Relaxed structures from a DFT study of an adlayer of SiF on Si-terminated Mo3Si(110)

They can include metastable forms and reference structures, such as a clean host or a free molecule. Learned potentials proposed many of the starting structures, and made any amorphous part.

A slab (FMo48Si25), relaxed in rev-vdW-DF2 with the first 32 atoms held:
74
Lattice="11.9807 0 0 -3.9936 11.2955 0 0 0 25" pbc="T T F"
Si 5.99 0 6
Si 9.984 1.412 6
Si 1.997 2.824 6
Si 5.99 4.236 6
Si -1.997 5.648 6
Si 1.997 7.06 6
Si 5.99 8.472 6
Si -1.997 9.884 6
Mo 0.499 0.706 6.865
Mo 3.494 0.706 6.865
Mo -0.499 3.53 6.865
Mo 8.486 3.53 6.865
Mo 4.493 6.354 6.865
Mo 7.488 6.354 6.865
Mo 0.499 9.178 6.865
Mo 3.494 9.178 6.865
Mo 7.987 0.706 7.729
Mo 5.99 2.118 7.729
Mo 3.994 3.53 7.729
Mo 1.997 4.942 7.729
Mo 0 6.354 7.729
Mo -1.997 7.766 7.729
Mo 7.987 9.178 7.729
Mo 5.99 10.589 7.729
Mo 1.498 2.118 8.594
Mo 10.483 2.118 8.594
Mo 6.489 4.942 8.594
Mo 9.485 4.942 8.594
Mo 2.496 7.766 8.594
Mo 5.491 7.766 8.594
Mo -1.498 10.589 8.594
Mo 1.498 10.589 8.594
Si 0.008 0.014 9.433
Si 3.984 1.408 9.425
Si 7.991 2.837 9.44
Si -0.004 4.223 9.439
Si 4.003 5.652 9.425
Si 7.979 7.046 9.433
Si 0.013 8.481 9.437
Si 3.981 9.874 9.437
Mo 9.42 0.623 10.317
Mo 6.536 0.797 10.324
Mo 5.431 3.451 10.335
Mo 2.556 3.609 10.334
Mo 1.452 6.263 10.324
Mo -1.433 6.437 10.317
Mo -2.557 9.088 10.316
Mo 6.55 9.267 10.316
Mo 1.996 0.701 11.144
Mo 5.991 6.359 11.144
Mo -0.011 2.107 11.152
Mo 9.984 3.53 11.161
Mo 7.998 4.953 11.152
Mo 3.998 7.78 11.162
Mo 1.997 9.178 11.159
Mo -0.004 10.575 11.162
Mo 4.39 1.963 12.138
Mo 7.546 2.187 12.105
Mo 0.441 4.873 12.105
Mo 3.597 5.097 12.138
Mo 8.443 7.706 12.11
Mo -0.445 7.825 12.11
Mo 4.439 10.53 12.11
Mo 7.532 10.649 12.11
Si 6.036 0.055 12.71
Si 9.935 1.344 12.689
Si 1.992 2.873 12.703
Si 5.995 4.187 12.703
Si -1.948 5.716 12.689
Si 1.952 7.004 12.71
Si 6.038 8.537 12.685
Si -2.045 9.818 12.685
Si 3.993 3.53 14.028
F 3.994 3.529 15.64

A slab (FMo48Si25), relaxed in rev-vdW-DF2 with the first 32 atoms held:
74
Lattice="11.9807 0 0 -3.9936 11.2955 0 0 0 25" pbc="T T F"
Si 5.99 0 6
Si 9.984 1.412 6
Si 1.997 2.824 6
Si 5.99 4.236 6
Si -1.997 5.648 6
Si 1.997 7.06 6
Si 5.99 8.472 6
Si -1.997 9.884 6
Mo 0.499 0.706 6.865
Mo 3.494 0.706 6.865
Mo -0.499 3.53 6.865
Mo 8.486 3.53 6.865
Mo 4.493 6.354 6.865
Mo 7.488 6.354 6.865
Mo 0.499 9.178 6.865
Mo 3.494 9.178 6.865
Mo 7.987 0.706 7.729
Mo 5.99 2.118 7.729
Mo 3.994 3.53 7.729
Mo 1.997 4.942 7.729
Mo 0 6.354 7.729
Mo -1.997 7.766 7.729
Mo 7.987 9.178 7.729
Mo 5.99 10.589 7.729
Mo 1.498 2.118 8.594
Mo 10.483 2.118 8.594
Mo 6.489 4.942 8.594
Mo 9.485 4.942 8.594
Mo 2.496 7.766 8.594
Mo 5.491 7.766 8.594
Mo -1.498 10.589 8.594
Mo 1.498 10.589 8.594
Si 0.012 0.017 9.45
Si 3.994 1.399 9.429
Si 8.003 2.837 9.437
Si -0.012 4.231 9.43
Si 3.995 5.649 9.434
Si 7.982 7.045 9.44
Si 0.007 8.491 9.438
Si 3.981 9.874 9.44
Mo 9.444 0.614 10.332
Mo 6.554 0.793 10.316
Mo 5.448 3.442 10.316
Mo 1.429 6.283 10.316
Mo -1.437 6.443 10.316
Mo -2.57 9.109 10.333
Mo 6.529 9.234 10.275
Mo 2.548 3.603 10.36
Mo 2.027 0.718 11.127
Mo 0.001 2.148 11.13
Mo 9.978 3.542 11.162
Mo 7.985 4.948 11.165
Mo 5.981 6.341 11.158
Mo 3.985 7.752 11.158
Mo 2.004 9.178 11.166
Mo 0.016 10.588 11.161
Mo 4.473 2.063 12.094
Mo 7.536 2.185 12.113
Mo 0.452 4.904 12.094
Mo 3.567 5.044 12.089
Mo 8.423 7.692 12.087
Mo -0.452 7.834 12.113
Mo 4.445 10.507 12.088
Mo 7.553 10.683 12.091
Si 6.047 0.069 12.692
Si 9.934 1.349 12.712
Si 5.951 4.17 12.698
Si -1.952 5.724 12.691
Si 1.948 7.001 12.698
Si 6.033 8.533 12.666
Si -2.038 9.818 12.712
Si 2.06 2.917 12.761
Si 0.714 0.984 13.492
F 0.855 1.165 15.097

A slab (F4Mo48Si28), relaxed in rev-vdW-DF2 with the first 32 atoms held:
80
Lattice="11.9807 0 0 -3.9936 11.2955 0 0 0 25" pbc="T T F"
Si 5.99 0 6
Si 9.984 1.412 6
Si 1.997 2.824 6
Si 5.99 4.236 6
Si -1.997 5.648 6
Si 1.997 7.06 6
Si 5.99 8.472 6
Si -1.997 9.884 6
Mo 0.499 0.706 6.865
Mo 3.494 0.706 6.865
Mo -0.499 3.53 6.865
Mo 8.486 3.53 6.865
Mo 4.493 6.354 6.865
Mo 7.488 6.354 6.865
Mo 0.499 9.178 6.865
Mo 3.494 9.178 6.865
Mo 7.987 0.706 7.729
Mo 5.99 2.118 7.729
Mo 3.994 3.53 7.729
Mo 1.997 4.942 7.729
Mo 0 6.354 7.729
Mo -1.997 7.766 7.729
Mo 7.987 9.178 7.729
Mo 5.99 10.589 7.729
Mo 1.498 2.118 8.594
Mo 10.483 2.118 8.594
Mo 6.489 4.942 8.594
Mo 9.485 4.942 8.594
Mo 2.496 7.766 8.594
Mo 5.491 7.766 8.594
Mo -1.498 10.589 8.594
Mo 1.498 10.589 8.594
Si 3.993 1.402 9.429
Si 7.994 2.813 9.417
Si -0.006 4.247 9.417
Si 3.995 5.658 9.429
Si 7.991 7.061 9.435
Si -0.01 8.469 9.423
Si 4.003 9.886 9.423
Si 7.983 11.294 9.435
Mo 6.568 0.772 10.337
Mo 5.447 3.426 10.318
Mo 2.54 3.634 10.318
Mo 1.419 6.288 10.337
Mo -2.555 9.108 10.341
Mo 6.548 9.248 10.341
Mo 9.431 0.619 10.353
Mo -1.444 6.44 10.353
Mo 2.015 0.735 11.148
Mo 0.019 2.136 11.132
Mo 9.984 3.53 11.107
Mo 7.968 4.924 11.132
Mo 5.972 6.324 11.149
Mo 3.998 7.764 11.141
Mo 1.997 9.178 11.132
Mo -0.004 10.592 11.14
Mo 4.423 2.049 12.106
Mo 3.564 5.011 12.107
Mo 7.613 2.251 12.155
Mo 0.374 4.81 12.155
Mo 8.394 7.593 12.155
Mo -0.374 7.962 12.204
Mo 4.367 10.394 12.204
Mo 7.58 10.762 12.154
Si 5.978 0.048 12.698
Si 10.014 1.453 12.734
Si 2.042 2.906 12.709
Si 5.945 4.154 12.709
Si 9.954 5.606 12.734
Si 2.008 7.011 12.699
Si 6.054 8.47 12.718
Si -2.061 9.886 12.718
Si 7.932 0.788 14.09
Si 0.054 6.271 14.09
Si -2.121 7.773 14.099
Si 6.116 10.582 14.099
F 7.646 0.754 15.674
F 0.341 6.305 15.674
F -2.177 8.047 15.684
F 6.172 10.309 15.684

A slab (F4Mo48Si28), relaxed in rev-vdW-DF2 with the first 32 atoms held:
80
Lattice="11.9807 0 0 -3.9936 11.2955 0 0 0 25" pbc="T T F"
Si 5.99 0 6
Si 9.984 1.412 6
Si 1.997 2.824 6
Si 5.99 4.236 6
Si -1.997 5.648 6
Si 1.997 7.06 6
Si 5.99 8.472 6
Si -1.997 9.884 6
Mo 0.499 0.706 6.865
Mo 3.494 0.706 6.865
Mo -0.499 3.53 6.865
Mo 8.486 3.53 6.865
Mo 4.493 6.354 6.865
Mo 7.488 6.354 6.865
Mo 0.499 9.178 6.865
Mo 3.494 9.178 6.865
Mo 7.987 0.706 7.729
Mo 5.99 2.118 7.729
Mo 3.994 3.53 7.729
Mo 1.997 4.942 7.729
Mo 0 6.354 7.729
Mo -1.997 7.766 7.729
Mo 7.987 9.178 7.729
Mo 5.99 10.589 7.729
Mo 1.498 2.118 8.594
Mo 10.483 2.118 8.594
Mo 6.489 4.942 8.594
Mo 9.485 4.942 8.594
Mo 2.496 7.766 8.594
Mo 5.491 7.766 8.594
Mo -1.498 10.589 8.594
Mo 1.498 10.589 8.594
Si 3.995 1.415 9.413
Si 7.986 2.82 9.412
Si -0.012 4.243 9.428
Si 3.991 5.653 9.431
Si 7.997 7.063 9.433
Si -0.009 8.469 9.433
Si 3.996 9.878 9.431
Si -3.981 11.289 9.429
Mo 9.443 0.616 10.322
Mo 6.548 0.789 10.332
Mo 5.433 3.447 10.332
Mo 2.538 3.62 10.322
Mo 1.413 6.29 10.335
Mo 6.574 9.241 10.335
Mo -1.459 6.447 10.373
Mo -2.533 9.084 10.373
Mo 2.002 0.73 11.132
Mo 9.979 3.505 11.131
Mo 7.968 4.905 11.123
Mo 5.99 6.348 11.136
Mo 3.994 7.766 11.119
Mo 1.996 9.184 11.136
Mo 0.019 10.627 11.123
Mo 0 2.118 11.163
Mo 4.376 1.982 12.137
Mo 7.606 2.255 12.137
Mo 0.377 4.784 12.147
Mo 3.558 5.038 12.088
Mo 4.429 10.493 12.088
Mo 7.61 10.746 12.147
Mo 8.364 7.573 12.241
Mo -0.377 7.957 12.242
Si 6.047 0.026 12.716
Si 9.942 1.34 12.733
Si 2.041 2.896 12.733
Si 5.934 4.21 12.716
Si 9.961 5.583 12.742
Si 2.031 7.032 12.692
Si 5.958 8.501 12.693
Si -1.973 9.947 12.742
Si 5.99 2.118 14.036
Si 0.202 6.224 14.087
Si -1.997 7.765 14.112
Si 7.793 9.308 14.088
F 5.991 2.118 15.645
F 0.455 6.277 15.673
F -1.996 7.761 15.722
F 7.542 9.258 15.674

A slab (F4Mo48Si28), relaxed in rev-vdW-DF2 with the first 32 atoms held:
80
Lattice="11.9807 0 0 -3.9936 11.2955 0 0 0 25" pbc="T T F"
Si 5.99 0 6
Si 9.984 1.412 6
Si 1.997 2.824 6
Si 5.99 4.236 6
Si -1.997 5.648 6
Si 1.997 7.06 6
Si 5.99 8.472 6
Si -1.997 9.884 6
Mo 0.499 0.706 6.865
Mo 3.494 0.706 6.865
Mo -0.499 3.53 6.865
Mo 8.486 3.53 6.865
Mo 4.493 6.354 6.865
Mo 7.488 6.354 6.865
Mo 0.499 9.178 6.865
Mo 3.494 9.178 6.865
Mo 7.987 0.706 7.729
Mo 5.99 2.118 7.729
Mo 3.994 3.53 7.729
Mo 1.997 4.942 7.729
Mo 0 6.354 7.729
Mo -1.997 7.766 7.729
Mo 7.987 9.178 7.729
Mo 5.99 10.589 7.729
Mo 1.498 2.118 8.594
Mo 10.483 2.118 8.594
Mo 6.489 4.942 8.594
Mo 9.485 4.942 8.594
Mo 2.496 7.766 8.594
Mo 5.491 7.766 8.594
Mo -1.498 10.589 8.594
Mo 1.498 10.589 8.594
Si 11.971 -0.001 9.431
Si 3.997 1.407 9.425
Si 7.989 2.815 9.431
Si 0.001 4.237 9.428
Si 4 5.646 9.421
Si 7.981 7.062 9.425
Si -0.004 8.476 9.421
Si 3.997 9.888 9.433
Mo 6.551 0.773 10.345
Mo 5.456 3.434 10.338
Mo 2.562 3.61 10.329
Mo 1.441 6.274 10.328
Mo -1.444 6.443 10.329
Mo -2.574 9.112 10.338
Mo 6.533 9.258 10.345
Mo 9.427 0.624 10.351
Mo 2.01 0.72 11.131
Mo 0.01 2.13 11.12
Mo 9.992 3.543 11.12
Mo 7.996 4.959 11.131
Mo 5.966 6.325 11.133
Mo -0.019 10.556 11.133
Mo 3.984 7.76 11.152
Mo 1.995 9.167 11.152
Mo 4.383 1.951 12.134
Mo 0.44 4.858 12.104
Mo 3.592 5.087 12.135
Mo 8.366 7.607 12.135
Mo -0.395 7.907 12.135
Mo 7.627 2.26 12.154
Mo 4.365 10.409 12.21
Mo 7.576 10.768 12.154
Si 5.97 0.042 12.724
Si 10.011 1.451 12.73
Si 2 2.887 12.709
Si 5.997 4.164 12.73
Si -1.938 5.672 12.709
Si 1.953 6.998 12.737
Si 6.035 8.465 12.725
Si -2.067 9.866 12.729
Si 3.986 3.505 14.038
Si -2.016 7.75 14.039
Si 7.923 0.816 14.098
Si 6.115 10.563 14.097
F 3.962 3.518 15.645
F -1.996 7.733 15.646
F 7.677 0.777 15.686
F 6.159 10.319 15.686

A slab (F4Mo48Si28), relaxed in rev-vdW-DF2 with the first 32 atoms held:
80
Lattice="11.9807 0 0 -3.9936 11.2955 0 0 0 25" pbc="T T F"
Si 5.99 0 6
Si 9.984 1.412 6
Si 1.997 2.824 6
Si 5.99 4.236 6
Si -1.997 5.648 6
Si 1.997 7.06 6
Si 5.99 8.472 6
Si -1.997 9.884 6
Mo 0.499 0.706 6.865
Mo 3.494 0.706 6.865
Mo -0.499 3.53 6.865
Mo 8.486 3.53 6.865
Mo 4.493 6.354 6.865
Mo 7.488 6.354 6.865
Mo 0.499 9.178 6.865
Mo 3.494 9.178 6.865
Mo 7.987 0.706 7.729
Mo 5.99 2.118 7.729
Mo 3.994 3.53 7.729
Mo 1.997 4.942 7.729
Mo 0 6.354 7.729
Mo -1.997 7.766 7.729
Mo 7.987 9.178 7.729
Mo 5.99 10.589 7.729
Mo 1.498 2.118 8.594
Mo 10.483 2.118 8.594
Mo 6.489 4.942 8.594
Mo 9.485 4.942 8.594
Mo 2.496 7.766 8.594
Mo 5.491 7.766 8.594
Mo -1.498 10.589 8.594
Mo 1.498 10.589 8.594
Si -0.001 0.008 9.425
Si 4.002 1.419 9.439
Si 7.975 2.822 9.432
Si 0.007 4.235 9.417
Si 4 5.637 9.43
Si 7.988 7.059 9.42
Si 0.007 8.465 9.412
Si 3.977 9.891 9.423
Mo 9.395 0.642 10.338
Mo 2.567 3.592 10.346
Mo 1.463 6.26 10.335
Mo -1.429 6.432 10.331
Mo -2.549 9.084 10.321
Mo 6.528 9.282 10.316
Mo 6.525 0.799 10.376
Mo 5.452 3.439 10.374
Mo 1.987 0.684 11.145
Mo -0.003 2.106 11.121
Mo 9.993 3.546 11.124
Mo 8.002 4.97 11.132
Mo 6.01 6.388 11.128
Mo 1.978 9.148 11.121
Mo -0.021 10.566 11.14
Mo 4.006 7.776 11.151
Mo 0.387 4.775 12.132
Mo 3.636 5.097 12.148
Mo 8.417 7.713 12.114
Mo -0.402 7.903 12.141
Mo 4.363 10.438 12.148
Mo 7.556 10.662 12.096
Mo 4.366 1.934 12.249
Mo 7.611 2.315 12.242
Si 10.021 1.392 12.689
Si 1.956 2.837 12.715
Si 6.013 4.299 12.741
Si -1.997 5.713 12.706
Si 1.996 6.989 12.726
Si 6.037 8.551 12.709
Si -2.048 9.82 12.714
Si 1.973 11.228 12.745
Si -0.007 6.315 14.038
Si 8.198 0.591 14.082
Si 5.991 2.112 14.112
Si 3.789 3.673 14.092
F -0.037 6.339 15.646
F 8.441 0.628 15.67
F 5.996 2.128 15.722
F 3.559 3.627 15.681

A slab (F8Mo48Si32), relaxed in rev-vdW-DF2 with the first 32 atoms held:
88
Lattice="11.9807 0 0 -3.9936 11.2955 0 0 0 25" pbc="T T F"
Si 5.99 0 6
Si 9.984 1.412 6
Si 1.997 2.824 6
Si 5.99 4.236 6
Si -1.997 5.648 6
Si 1.997 7.06 6
Si 5.99 8.472 6
Si -1.997 9.884 6
Mo 0.499 0.706 6.865
Mo 3.494 0.706 6.865
Mo -0.499 3.53 6.865
Mo 8.486 3.53 6.865
Mo 4.493 6.354 6.865
Mo 7.488 6.354 6.865
Mo 0.499 9.178 6.865
Mo 3.494 9.178 6.865
Mo 7.987 0.706 7.729
Mo 5.99 2.118 7.729
Mo 3.994 3.53 7.729
Mo 1.997 4.942 7.729
Mo 0 6.354 7.729
Mo -1.997 7.766 7.729
Mo 7.987 9.178 7.729
Mo 5.99 10.589 7.729
Mo 1.498 2.118 8.594
Mo 10.483 2.118 8.594
Mo 6.489 4.942 8.594
Mo 9.485 4.942 8.594
Mo 2.496 7.766 8.594
Mo 5.491 7.766 8.594
Mo -1.498 10.589 8.594
Mo 1.498 10.589 8.594
Si 3.989 1.407 9.415
Si 7.974 2.808 9.42
Si 0.017 4.255 9.437
Si 3.974 5.645 9.431
Si 7.987 7.058 9.413
Si -0.007 8.456 9.447
Si 4.009 9.897 9.439
Si 7.987 11.286 9.418
Mo 9.451 0.661 10.316
Mo 5.435 3.453 10.316
Mo -1.429 6.388 10.342
Mo -2.537 9.087 10.319
Mo 6.53 9.265 10.329
Mo 6.556 0.756 10.366
Mo 2.529 3.623 10.368
Mo 1.427 6.303 10.412
Mo 2.002 0.698 11.114
Mo 0.009 2.126 11.106
Mo 9.983 3.532 11.107
Mo 7.965 4.926 11.103
Mo 5.974 6.336 11.131
Mo 4.011 7.791 11.132
Mo 2.009 9.19 11.068
Mo -0.01 10.569 11.146
Mo 4.384 1.969 12.1
Mo 8.36 7.588 12.101
Mo 7.582 10.768 12.133
Mo 7.632 2.268 12.151
Mo 3.615 5.108 12.207
Mo 0.38 4.771 12.285
Mo 4.416 10.409 12.318
Mo -0.409 7.953 12.351
Si 6.022 0.072 12.748
Si 10.055 1.499 12.74
Si 5.998 4.166 12.699
Si 9.859 5.552 12.748
Si 6.073 8.477 12.698
Si -2.107 9.868 12.689
Si 1.973 2.709 12.755
Si 2.012 7.09 12.77
Si 3.133 8.959 13.897
Si 0.806 9.525 13.867
Si 8.071 0.905 14.132
Si 4.108 3.305 14.1
Si 2.058 4.715 14.143
Si -2.333 7.72 14.121
Si 6.21 10.712 14.131
Si -0.308 6.252 14.172
F 0.065 10.139 15.177
F 3.842 8.417 15.256
F 7.742 0.847 15.704
F 4.524 3.31 15.652
F 2.047 4.937 15.735
F -2.448 8.106 15.673
F 6.284 10.397 15.702
F -0.163 6.274 15.771

A slab (F8Mo48Si32), relaxed in rev-vdW-DF2 with the first 32 atoms held:
88
Lattice="11.9807 0 0 -3.9936 11.2955 0 0 0 25" pbc="T T F"
Si 5.99 0 6
Si 9.984 1.412 6
Si 1.997 2.824 6
Si 5.99 4.236 6
Si -1.997 5.648 6
Si 1.997 7.06 6
Si 5.99 8.472 6
Si -1.997 9.884 6
Mo 0.499 0.706 6.865
Mo 3.494 0.706 6.865
Mo -0.499 3.53 6.865
Mo 8.486 3.53 6.865
Mo 4.493 6.354 6.865
Mo 7.488 6.354 6.865
Mo 0.499 9.178 6.865
Mo 3.494 9.178 6.865
Mo 7.987 0.706 7.729
Mo 5.99 2.118 7.729
Mo 3.994 3.53 7.729
Mo 1.997 4.942 7.729
Mo 0 6.354 7.729
Mo -1.997 7.766 7.729
Mo 7.987 9.178 7.729
Mo 5.99 10.589 7.729
Mo 1.498 2.118 8.594
Mo 10.483 2.118 8.594
Mo 6.489 4.942 8.594
Mo 9.485 4.942 8.594
Mo 2.496 7.766 8.594
Mo 5.491 7.766 8.594
Mo -1.498 10.589 8.594
Mo 1.498 10.589 8.594
Si 4.013 1.437 9.417
Si 7.971 2.797 9.416
Si 0.02 4.26 9.416
Si 3.977 5.62 9.417
Si 8.007 7.085 9.416
Si -0.017 8.445 9.417
Si 4.013 9.908 9.416
Si 7.97 11.269 9.417
Mo 9.432 0.631 10.392
Mo 6.543 0.78 10.392
Mo 5.44 3.455 10.392
Mo 2.549 3.604 10.393
Mo 1.445 6.279 10.391
Mo -1.445 6.428 10.393
Mo -2.548 9.103 10.392
Mo 6.542 9.252 10.392
Mo 1.992 0.726 11.072
Mo -0.021 2.116 11.072
Mo 9.979 3.55 11.071
Mo 7.966 4.94 11.071
Mo 5.985 6.375 11.071
Mo 3.972 7.764 11.072
Mo 1.992 9.197 11.072
Mo -0.021 10.588 11.072
Mo 4.359 1.954 12.227
Mo 7.599 2.3 12.226
Mo 0.363 4.776 12.225
Mo 3.607 5.125 12.226
Mo 8.351 7.6 12.227
Mo -0.387 7.949 12.228
Mo 4.357 10.423 12.227
Mo 7.599 10.772 12.227
Si 10.04 1.607 12.737
Si 1.83 2.704 12.738
Si 6.049 4.432 12.736
Si 9.818 5.528 12.737
Si 2.053 7.25 12.736
Si 5.826 8.353 12.737
Si -1.939 10.079 12.737
Si 1.833 11.177 12.737
Si 7.645 0.536 14.107
Si 6.04 2.504 14.107
Si 3.645 3.352 14.109
Si 2.043 5.313 14.105
Si -0.346 6.18 14.106
Si -1.948 8.149 14.107
Si 7.645 9.005 14.106
Si 6.038 10.971 14.107
F 7.544 0.381 15.704
F 6.155 2.651 15.705
F 3.553 3.197 15.708
F 2.153 5.463 15.702
F -0.442 6.027 15.704
F -1.834 8.293 15.704
F 7.546 8.851 15.704
F 6.152 11.116 15.705

A slab (F8Mo48Si32), relaxed in rev-vdW-DF2 with the first 32 atoms held:
88
Lattice="11.9807 0 0 -3.9936 11.2955 0 0 0 25" pbc="T T F"
Si 5.99 0 6
Si 9.984 1.412 6
Si 1.997 2.824 6
Si 5.99 4.236 6
Si -1.997 5.648 6
Si 1.997 7.06 6
Si 5.99 8.472 6
Si -1.997 9.884 6
Mo 0.499 0.706 6.865
Mo 3.494 0.706 6.865
Mo -0.499 3.53 6.865
Mo 8.486 3.53 6.865
Mo 4.493 6.354 6.865
Mo 7.488 6.354 6.865
Mo 0.499 9.178 6.865
Mo 3.494 9.178 6.865
Mo 7.987 0.706 7.729
Mo 5.99 2.118 7.729
Mo 3.994 3.53 7.729
Mo 1.997 4.942 7.729
Mo 0 6.354 7.729
Mo -1.997 7.766 7.729
Mo 7.987 9.178 7.729
Mo 5.99 10.589 7.729
Mo 1.498 2.118 8.594
Mo 10.483 2.118 8.594
Mo 6.489 4.942 8.594
Mo 9.485 4.942 8.594
Mo 2.496 7.766 8.594
Mo 5.491 7.766 8.594
Mo -1.498 10.589 8.594
Mo 1.498 10.589 8.594
Si 11.972 0.003 9.414
Si 3.985 1.42 9.431
Si 7.985 2.819 9.431
Si 0.01 4.251 9.431
Si 3.989 5.641 9.433
Si 7.999 7.045 9.416
Si -0.009 8.451 9.428
Si 4.015 9.905 9.419
Mo 6.529 0.758 10.301
Mo 5.449 3.433 10.314
Mo 2.512 3.646 10.348
Mo 1.439 6.298 10.342
Mo -2.535 9.096 10.318
Mo 6.544 9.243 10.325
Mo 9.419 0.651 10.399
Mo -1.384 6.402 10.42
Mo 1.989 0.694 11.115
Mo 0.003 2.139 11.115
Mo 10.003 3.546 11.065
Mo 7.984 4.929 11.132
Mo 6 6.345 11.135
Mo 4.017 7.787 11.11
Mo 2.005 9.19 11.113
Mo -0.012 10.587 11.131
Mo 3.585 5.12 12.139
Mo 8.406 7.611 12.099
Mo 7.556 10.737 12.114
Mo 4.366 2.016 12.175
Mo 7.612 2.237 12.215
Mo 4.335 10.367 12.209
Mo -0.326 7.998 12.263
Mo 0.456 4.77 12.498
Si 5.952 0.043 12.694
Si 2.003 2.74 12.685
Si 5.92 4.15 12.666
Si 2.05 7.097 12.704
Si 6.05 8.455 12.71
Si -2.066 9.895 12.702
Si 10.028 1.428 12.784
Si 9.953 5.64 12.782
Si 8.651 3.786 13.857
Si -0.955 3.312 13.99
Si 7.856 0.72 14.098
Si -2.229 7.874 14.097
Si 6.12 10.517 14.081
Si -0.083 6.446 14.211
Si 4.04 3.235 14.309
Si 2.295 4.761 14.317
F 7.918 4.48 15.132
F -0.315 2.794 15.394
F 7.678 0.717 15.692
F 4.923 3.218 15.665
F 2.319 5.62 15.692
F -2.37 8.212 15.659
F 6.177 10.302 15.67
F -0.135 6.457 15.813

A slab (F12Mo48Si36), relaxed in rev-vdW-DF2 with the first 32 atoms held:
96
Lattice="11.9807 0 0 -3.9936 11.2955 0 0 0 25" pbc="T T F"
Si 5.99 0 6
Si 9.984 1.412 6
Si 1.997 2.824 6
Si 5.99 4.236 6
Si -1.997 5.648 6
Si 1.997 7.06 6
Si 5.99 8.472 6
Si -1.997 9.884 6
Mo 0.499 0.706 6.865
Mo 3.494 0.706 6.865
Mo -0.499 3.53 6.865
Mo 8.486 3.53 6.865
Mo 4.493 6.354 6.865
Mo 7.488 6.354 6.865
Mo 0.499 9.178 6.865
Mo 3.494 9.178 6.865
Mo 7.987 0.706 7.729
Mo 5.99 2.118 7.729
Mo 3.994 3.53 7.729
Mo 1.997 4.942 7.729
Mo 0 6.354 7.729
Mo -1.997 7.766 7.729
Mo 7.987 9.178 7.729
Mo 5.99 10.589 7.729
Mo 1.498 2.118 8.594
Mo 10.483 2.118 8.594
Mo 6.489 4.942 8.594
Mo 9.485 4.942 8.594
Mo 2.496 7.766 8.594
Mo 5.491 7.766 8.594
Mo -1.498 10.589 8.594
Mo 1.498 10.589 8.594
Si 3.99 1.406 9.436
Si 7.985 2.8 9.434
Si 0.013 4.275 9.432
Si 3.989 5.652 9.417
Si 7.986 7.046 9.439
Si 4.021 9.908 9.438
Si -3.986 11.29 9.443
Si -0.028 8.453 9.455
Mo 6.537 0.765 10.33
Mo 5.454 3.443 10.335
Mo 2.516 3.627 10.333
Mo -2.547 9.102 10.297
Mo 6.546 9.23 10.285
Mo 9.466 0.668 10.36
Mo 1.423 6.321 10.366
Mo -1.434 6.37 10.42
Mo 0.012 2.158 11.023
Mo 7.983 4.901 11.04
Mo 2 9.197 11.03
Mo 1.997 0.707 11.134
Mo 10.004 3.558 11.078
Mo 5.971 6.311 11.128
Mo 3.993 7.775 11.1
Mo 0 10.6 11.168
Mo 3.557 5.1 12.083
Mo 4.383 2.06 12.187
Mo 8.372 7.579 12.188
Mo 4.371 10.401 12.178
Mo 7.682 2.186 12.286
Mo -0.376 7.992 12.323
Mo 7.492 10.732 12.255
Mo 0.42 4.811 12.507
Si 6.02 8.517 12.623
Si -2.107 9.825 12.635
Si 6.023 0.088 12.725
Si 2 2.778 12.684
Si 5.944 4.133 12.712
Si 2.017 7.097 12.725
Si 10.114 1.551 12.754
Si 9.771 5.434 12.913
Si 7.07 6.118 13.743
Si 0.808 0.858 13.805
Si 3.147 8.983 13.859
Si 0.828 9.527 13.882
Si -0.29 2.965 14.059
Si 8.073 3.949 14.104
Si -2.282 7.721 14.182
Si 8.17 0.758 14.29
Si 3.984 3.276 14.333
Si 2.297 4.869 14.317
Si -0.395 6.29 14.296
Si 6.104 10.741 14.3
F 6.147 6.606 14.986
F 1.72 0.397 15.066
F 3.837 8.489 15.232
F 0.129 10.091 15.224
F 7.283 0.596 15.631
F -0.724 3.335 15.579
F 4.938 3.347 15.639
F 2.385 5.818 15.62
F 6.345 9.887 15.643
F 8.2 3.579 15.674
F -2.491 8.31 15.657
F -0.14 6.316 15.878
